Relaxed surfaces of Ir2Au (P-3m1)

Miller indices refer to the conventional cell with roughly a = 2.8 Å, c = 6.9 Å. A slab's termination, or an adsorbate's site, needn't be the most stable one. Unless it was free, the lattice is the bulk crystal's, which may come from another functional.

A (0001) slab (2 Au and 4 Ir atoms), relaxed in r2SCAN with the first 2 atoms held:
6
Lattice="2.7709 0 0 -1.3854 2.3997 0 0 0 25.682" pbc="T T F"
Au 0 0 11.648
Ir 0 1.6 14.034
Ir 0 1.6 7.172
Ir 1.385 0.8 9.266
Ir 1.385 0.8 16.121
Au 0 0 18.539

A (01-11) slab (7 Au and 14 Ir atoms), relaxed in r2SCAN:
21
Lattice="2.7709 0 0 -1.3854 7.281 0 0 0 27.9762" pbc="T T F"
Au -0.002 0.07 6.863
Ir 1.384 2.649 7.297
Ir -0.001 4.861 7.35
Au 1.384 0.717 9.342
Ir -0.001 3.283 9.474
Ir 1.385 5.581 9.539
Au -0.001 1.533 11.676
Ir 1.384 4.057 11.709
Ir -0.001 6.309 11.751
Au 1.385 2.373 13.988
Ir 0 4.892 13.968
Ir 1.385 7.135 14.008
Ir 1.386 5.717 16.225
Ir 1.386 0.688 16.267
Au 0.001 3.212 16.3
Ir 0.001 6.445 18.437
Ir 0.001 1.462 18.502
Au 1.387 4.028 18.635
Ir 1.387 7.165 20.626
Ir 1.387 2.096 20.679
Au 0.002 4.676 21.113

A (01-12) slab (16 Au and 32 Ir atoms), relaxed in r2SCAN:
48
Lattice="2.7709 0 0 0 16.7676 0 0 0 30.0606" pbc="T T F"
Au 0 16.567 7.34
Au 1.385 2.09 7.873
Ir 1.385 6.454 8.008
Ir 1.385 14.327 8.107
Ir 0 4.34 8.407
Au 1.385 9.77 8.606
Ir 0 12.227 8.616
Ir 0 7.673 9.855
Ir 0 15.709 9.983
Ir 1.385 5.366 10.387
Au 0 2.444 10.634
Ir 1.385 13.469 10.565
Au 0 10.989 11.068
Ir 1.385 0.28 11.831
Ir 1.385 8.735 11.87
Ir 0 6.538 12.349
Ir 0 14.887 12.462
Au 1.385 3.977 12.763
Au 1.385 12.486 13.132
Ir 0 1.692 13.761
Ir 0 10.096 13.79
Ir 1.385 7.905 14.336
Ir 1.385 16.296 14.392
Au 0 5.416 14.888
Au 0 13.957 15.172
Ir 1.385 3.077 15.668
Ir 1.385 11.469 15.724
Ir 0 0.914 16.3
Ir 0 9.277 16.27
Au 1.385 6.887 16.928
Au 1.385 15.396 17.298
Ir 0 4.487 17.598
Ir 0 12.835 17.712
Ir 1.385 2.326 18.23
Ir 1.385 10.639 18.19
Au 0 8.385 18.992
Au 0 0.161 19.427
Ir 1.385 5.904 19.495
Ir 1.385 14.007 19.674
Ir 0 3.664 20.077
Ir 0 11.7 20.205
Ir 0 7.146 21.445
Au 1.385 9.603 21.454
Ir 0 15.033 21.654
Ir 1.385 5.047 21.953
Ir 1.385 12.919 22.053
Au 1.385 0.516 22.188
Au 0 2.806 22.72
